Relaxed surfaces of BaMoO3 (Pm-3m)

Miller indices refer to the conventional cell with roughly a = 4.0 Å. A slab's termination, or an adsorbate's site, needn't be the most stable one. Unless it was free, the lattice is the bulk crystal's, which may come from another functional.

A (211) slab (7 Ba, 7 Mo and 21 O atoms), relaxed in PBEsol with the first 13 atoms held:
35
Lattice="5.6705 0 0 0 6.9449 0 0 0 27.2585" pbc="T T F"
Mo 0 1.157 11.992
Ba 0 4.63 11.992
O 2.835 4.63 11.992
O 1.418 0 12.811
O 4.253 0 12.811
O 0 2.315 13.629
Ba 2.835 2.315 13.629
Mo 2.835 5.787 13.629
O 1.418 4.63 14.448
O 4.253 4.63 14.448
Ba 0 0 15.266
O 2.835 0 15.266
Mo 0 3.472 15.266
O 0.001 6.796 7.414
Ba 0 2.282 8.67
Mo 0.001 5.746 8.81
O 2.837 2.181 8.853
O 1.416 4.584 9.464
O 4.256 4.584 9.465
Mo 2.836 3.448 10.253
Ba 2.835 0.008 10.379
O 5.67 6.925 10.358
O 1.403 2.328 11.152
O 4.267 2.328 11.153
O 1.403 2.302 16.106
O 4.267 2.302 16.105
Ba 2.835 4.621 16.88
O 5.67 4.65 16.901
Mo 2.836 1.182 17.006
O 1.416 0.046 17.795
O 4.256 0.045 17.793
O 2.837 2.449 18.406
Mo 0.001 5.829 18.448
Ba 0 2.348 18.588
O 0.001 4.779 19.845

A (100) slab (4 Ba, 4 Mo and 12 O atoms), relaxed in PBEsol with the first 10 atoms held:
20
Lattice="4.0096 0 0 0 4.0096 0 0 0 29.8337" pbc="T T F"
Ba 0 0 11.91
O 2.005 2.005 11.91
O 2.005 0 13.914
O 0 2.005 13.914
Mo 2.005 2.005 13.914
Ba 0 0 15.919
O 2.005 2.005 15.919
O 2.005 0 17.924
O 0 2.005 17.924
Mo 2.005 2.005 17.924
O 2.005 2.005 7.868
Ba 0 0 7.977
O 2.005 0 9.869
O 0 2.005 9.869
Mo 2.005 2.005 9.875
O 2.005 2.005 19.92
Ba 0 0 20.021
Mo 2.005 2.005 21.846
O 2.005 0 21.931
O 0 2.005 21.931

A (210) slab (12 Ba, 12 Mo and 36 O atoms), relaxed in PBEsol with the first 24 atoms held:
60
Lattice="8.0193 0 0 0 8.9658 0 0 0 26.559" pbc="T T F"
Ba 0 1.793 11.486
Ba 4.01 1.793 11.486
O 2.005 6.276 11.486
O 6.014 6.276 11.486
O 2.005 0 12.383
O 6.014 0 12.383
O 0 4.483 12.383
Mo 2.005 4.483 12.383
O 4.01 4.483 12.383
Mo 6.014 4.483 12.383
O 2.005 2.69 13.279
O 6.014 2.69 13.279
Ba 0 7.173 13.279
Ba 4.01 7.173 13.279
O 0 0.897 14.176
Mo 2.005 0.897 14.176
O 4.01 0.897 14.176
Mo 6.014 0.897 14.176
O 2.005 5.379 14.176
O 6.014 5.379 14.176
Ba 0 3.586 15.073
Ba 4.01 3.586 15.073
O 2.005 8.069 15.073
O 6.014 8.069 15.073
O 1.995 4.158 7.835
Ba 0.04 8.791 8.064
O 7.947 2.554 8.863
Mo 2.03 2.73 8.905
O 4.051 2.687 8.893
O 6.194 7.007 8.86
O 1.865 7.182 8.858
Mo 5.95 2.517 9.072
Ba 3.947 5.612 9.244
O 5.989 0.696 9.5
Ba 0.072 5.37 9.602
O 2.017 0.861 9.67
O 6.016 3.8 10.467
Mo 5.982 7.979 10.54
O 1.99 3.52 10.646
O 4.017 7.99 10.561
Mo 2.044 8.062 10.569
O 8.017 8.089 10.606
O 6 1.859 15.913
O 4.007 6.257 15.953
Mo 6.053 6.283 15.99
O 0.008 6.355 15.998
Mo 1.973 6.366 16.019
O 2.006 1.579 16.092
O 6.026 4.519 16.889
Ba 4.081 0.009 16.957
O 1.979 4.683 17.059
Ba 7.957 8.733 17.315
Mo 1.941 2.863 17.487
Mo 6.04 2.649 17.654
O 0.042 2.692 17.666
O 3.938 2.825 17.696
O 5.875 7.163 17.701
O 2.185 7.338 17.699
Ba 4.05 5.555 18.495
O 6.005 1.222 18.724

A (221) slab (16 Ba, 16 Mo and 48 O atoms), relaxed in PBEsol with the first 26 atoms held:
80
Lattice="5.6705 0 0 0 17.0114 0 0 0 26.4924" pbc="T T F"
Mo 2.835 3.78 11.91
O 1.418 8.033 11.91
O 4.253 8.033 11.91
Mo 0 12.286 11.91
O 1.418 16.539 11.91
O 4.253 16.539 11.91
Ba 0 5.67 12.578
O 2.835 5.67 12.578
O 0 14.176 12.578
Ba 2.835 14.176 12.578
O 1.418 3.308 13.246
O 4.253 3.308 13.246
Mo 2.835 7.561 13.246
O 1.418 11.814 13.246
O 4.253 11.814 13.246
Mo 0 16.066 13.246
O 0 0.945 13.914
Ba 2.835 0.945 13.914
Ba 0 9.451 13.914
O 2.835 9.451 13.914
Mo 0 2.835 14.583
O 1.418 7.088 14.583
O 4.253 7.088 14.583
Mo 2.835 11.341 14.583
O 1.418 15.594 14.583
O 4.253 15.594 14.583
O 4.226 5.234 8.08
O 1.201 13.622 8.205
Mo 0.007 1.176 8.338
O 0.064 3.013 8.35
O 3.253 11.852 8.257
Ba 0.025 11.158 8.448
Ba 2.826 3.078 8.62
O 4.191 0.422 9.094
O 1.487 0.455 9.127
Mo 2.654 13.243 9.231
Mo 5.556 4.864 9.266
O 4.343 9.036 9.357
O 1.387 9.084 9.357
Ba 2.859 6.922 9.654
O 0.034 6.677 9.924
O 2.832 15.074 9.917
Ba 5.616 15.096 9.91
O 1.47 4.301 10.529
Mo 0.03 8.541 10.528
O 4.324 12.776 10.535
Mo 2.844 16.98 10.538
O 4.357 4.173 10.66
O 1.522 12.704 10.663
O 2.833 1.897 11.175
Ba 2.884 10.377 11.162
O 0.015 10.408 11.256
Ba 0.022 1.906 11.381
Ba 2.857 4.709 15.111
O 2.851 13.219 15.236
O 5.668 4.719 15.318
Ba 0.049 13.25 15.331
O 1.522 2.442 15.832
O 4.357 10.923 15.83
O 4.306 2.314 15.963
Mo 0.009 6.647 15.954
O 1.489 10.851 15.957
Mo 2.866 15.086 15.964
Ba 2.781 8.531 16.582
O 5.667 8.553 16.576
O 2.869 16.95 16.568
Ba 0.023 16.705 16.838
O 4.222 14.543 17.135
O 1.508 14.591 17.135
Mo 2.72 1.752 17.226
Mo 5.489 10.384 17.261
O 1.356 6.193 17.398
O 4.322 6.161 17.365
Ba 5.661 3.537 17.873
Ba 2.861 12.469 18.044
O 2.9 3.603 18.142
Mo 2.842 5.439 18.155
O 0.417 11.775 18.235
O 4.036 10.005 18.288
O 1.391 1.381 18.412

A (311) slab (18 Ba, 18 Mo and 54 O atoms), relaxed in PBEsol with the first 32 atoms held:
90
Lattice="9.8216 0 0 -3.2739 10.8581 0 0 0 26.6806" pbc="T T F"
Mo 0 0 11.527
Mo -1.637 5.429 11.527
Ba 3.274 0.987 12.131
O 8.185 0.987 12.131
O 2.455 3.702 12.131
O 7.366 3.702 12.131
Ba 1.637 6.416 12.131
O 6.548 6.416 12.131
O 0.818 9.131 12.131
O 5.729 9.131 12.131
Mo 6.548 1.974 12.736
Mo 4.911 7.403 12.736
O 0.818 0.247 13.34
O 5.729 0.247 13.34
Ba 0 2.961 13.34
O 4.911 2.961 13.34
O -0.818 5.676 13.34
O 4.092 5.676 13.34
Ba -1.637 8.39 13.34
O 3.274 8.39 13.34
Mo 3.274 3.948 13.945
Mo 1.637 9.377 13.945
O 2.455 2.221 14.549
O 7.366 2.221 14.549
O 1.637 4.936 14.549
Ba 6.548 4.936 14.549
O 0.818 7.65 14.549
O 5.729 7.65 14.549
O 0 10.365 14.549
Ba 4.911 10.365 14.549
Mo 1.637 0.494 15.154
Mo 0 5.923 15.154
O 4.023 1.414 7.436
O 2.519 6.471 7.45
Mo 4.541 10.257 8.288
Ba 1.657 0.54 8.402
O 6.583 0.768 8.378
O 4.287 8.432 8.364
Ba 0.068 5.913 8.493
O -0.895 8.593 8.63
O 0.747 3.2 8.669
Mo 4.759 1.399 9.018
Mo 3.119 6.904 9.028
Ba 8.171 2.572 9.73
O 7.437 5.195 9.724
Ba 6.605 7.805 9.718
O 5.699 10.607 9.712
O 3.267 2.459 9.784
O 2.447 5.188 9.796
O 1.634 7.9 9.79
O 0.815 10.607 9.786
Mo 1.653 3.456 10.294
Mo -0.012 8.888 10.258
O 0.826 1.727 10.932
O 5.732 1.743 10.896
Ba 4.91 4.441 10.919
O 0.013 4.458 10.945
O 4.109 7.147 10.883
O -0.802 7.15 10.933
O -1.633 9.872 10.92
Ba 3.198 9.85 11.042
Ba 4.986 1.502 15.639
O -0.835 4.201 15.748
O -1.65 6.894 15.735
O -2.463 9.625 15.748
O -0.004 1.48 15.76
O 4.075 4.205 15.797
Ba 3.275 6.911 15.762
O 2.453 9.608 15.784
Mo 8.197 2.464 16.423
Mo 6.532 7.896 16.387
O 7.37 0.745 16.894
O 6.55 3.452 16.89
O 5.737 6.163 16.885
O 4.918 8.892 16.896
O 2.486 0.745 16.969
Ba 1.58 3.547 16.963
O 0.748 6.157 16.957
Ba 0.014 8.779 16.95
Mo 5.065 4.447 17.652
Mo 3.426 9.953 17.662
O -2.384 8.152 18.012
O -0.742 2.759 18.051
Ba 8.117 5.439 18.187
O 3.897 2.919 18.317
O 1.601 10.583 18.303
Ba 6.528 10.812 18.279
Mo 3.644 1.095 18.393
O 5.665 4.88 19.231
O 4.161 9.938 19.245

A (310) slab (18 Ba, 18 Mo and 54 O atoms), relaxed in PBEsol with the first 36 atoms held:
90
Lattice="8.0193 0 0 0 12.6796 0 0 0 27.2116" pbc="T T F"
Ba 0 1.268 11.704
Ba 4.01 1.268 11.704
O 0 7.608 11.704
Mo 2.005 7.608 11.704
O 4.01 7.608 11.704
Mo 6.014 7.608 11.704
O 2.005 5.706 12.338
O 6.014 5.706 12.338
O 2.005 12.046 12.338
O 6.014 12.046 12.338
O 0 3.804 12.972
Mo 2.005 3.804 12.972
O 4.01 3.804 12.972
Mo 6.014 3.804 12.972
Ba 0 10.144 12.972
Ba 4.01 10.144 12.972
O 2.005 1.902 13.606
O 6.014 1.902 13.606
O 2.005 8.242 13.606
O 6.014 8.242 13.606
O 0 0 14.24
Mo 2.005 0 14.24
O 4.01 0 14.24
Mo 6.014 0 14.24
Ba 0 6.34 14.24
Ba 4.01 6.34 14.24
O 2.005 4.438 14.874
O 6.014 4.438 14.874
O 2.005 10.778 14.874
O 6.014 10.778 14.874
Ba 0 2.536 15.508
Ba 4.01 2.536 15.508
O 0 8.876 15.508
Mo 2.005 8.876 15.508
O 4.01 8.876 15.508
Mo 6.014 8.876 15.508
O 1.318 7.504 7.053
O 6.169 1.899 7.35
Ba 7.903 12.521 7.97
Mo 1.92 6.239 8.103
O 2.031 4.4 8.515
O 1.851 10.706 8.613
O 6.148 10.661 8.616
Mo 5.959 2.289 9.043
Ba 3.996 9.064 9.009
Ba 7.983 8.838 9.106
O 0.028 2.444 9.164
O 4.027 2.523 9.151
Mo 2.035 2.55 9.301
O 2.002 0.608 9.801
O 2.034 6.96 9.815
O 6.016 0.58 9.896
O 6.012 6.996 9.887
Ba 7.927 5.019 10.414
Ba 4.116 5.082 10.414
Mo 2.019 11.421 10.372
O 3.998 11.364 10.413
Mo 5.984 11.373 10.42
O 8.017 11.427 10.458
O 2.003 9.505 11.044
O 2.017 3.178 11.085
O 6.005 3.161 11.062
O 6.006 9.508 11.098
O 1.996 0.643 16.149
O 6.027 0.626 16.126
O 1.997 6.976 16.114
O 6.012 6.978 16.168
Mo 1.975 5.11 16.792
O 4.008 5.056 16.754
Mo 6.029 5.063 16.839
O 8.007 5.12 16.799
Ba 0.107 11.401 16.798
Ba 3.917 11.464 16.797
O 2.007 3.223 17.316
O 2.002 9.487 17.325
O 6.012 3.196 17.411
O 6.044 9.524 17.397
Mo 6.044 1.253 17.91
O 4.038 1.36 18.047
O 0.017 1.281 18.06
Ba 3.974 7.645 18.105
Mo 1.949 1.515 18.169
Ba 8.006 7.419 18.202
O 2.139 5.823 18.596
O 5.86 5.777 18.599
O 6.041 12.084 18.696
Mo 5.929 10.244 19.108
Ba 3.894 3.963 19.242
O 2.159 1.905 19.862
O 5.327 8.979 20.159

A (221) slab (8 Ba, 8 Mo and 24 O atoms), relaxed in PBEsol with the first 15 atoms held:
40
Lattice="5.6705 0 0 2.8352 8.5057 0 0 0 25.8241" pbc="T T F"
O 2.835 1.89 11.241
Ba 5.67 1.89 11.241
Mo 2.835 3.78 11.91
O 4.253 8.033 11.91
O 7.088 8.033 11.91
O 2.835 5.67 12.578
Ba 5.67 5.67 12.578
O 1.418 3.308 13.246
O 4.253 3.308 13.246
Mo 2.835 7.561 13.246
Ba 2.835 0.945 13.914
O 5.67 0.945 13.914
Mo 5.67 2.835 14.583
O 4.253 7.088 14.583
O 7.088 7.088 14.583
O 4.236 5.228 8.092
O 7.105 5.228 8.092
O 5.67 2.955 8.206
Mo 5.67 1.141 8.297
Ba 2.835 3.135 8.432
O 1.476 0.454 9.126
O 4.194 0.454 9.126
Mo 5.67 4.918 9.116
Ba 2.835 6.596 9.847
O 5.67 6.621 9.951
O 1.415 4.227 10.563
O 4.256 4.227 10.563
Mo 5.67 8.501 10.568
O 5.67 4.731 15.252
Ba 2.835 4.762 15.264
O 1.339 2.338 16.021
O 4.332 2.338 16.021
Mo 5.67 6.634 15.963
O 2.835 0.007 16.564
Ba 2.835 8.214 16.678
Mo 2.835 1.931 17.136
O 4.308 6.071 17.162
O 7.033 6.071 17.162
Ba 5.67 4.105 17.953
O 2.835 2.951 18.585
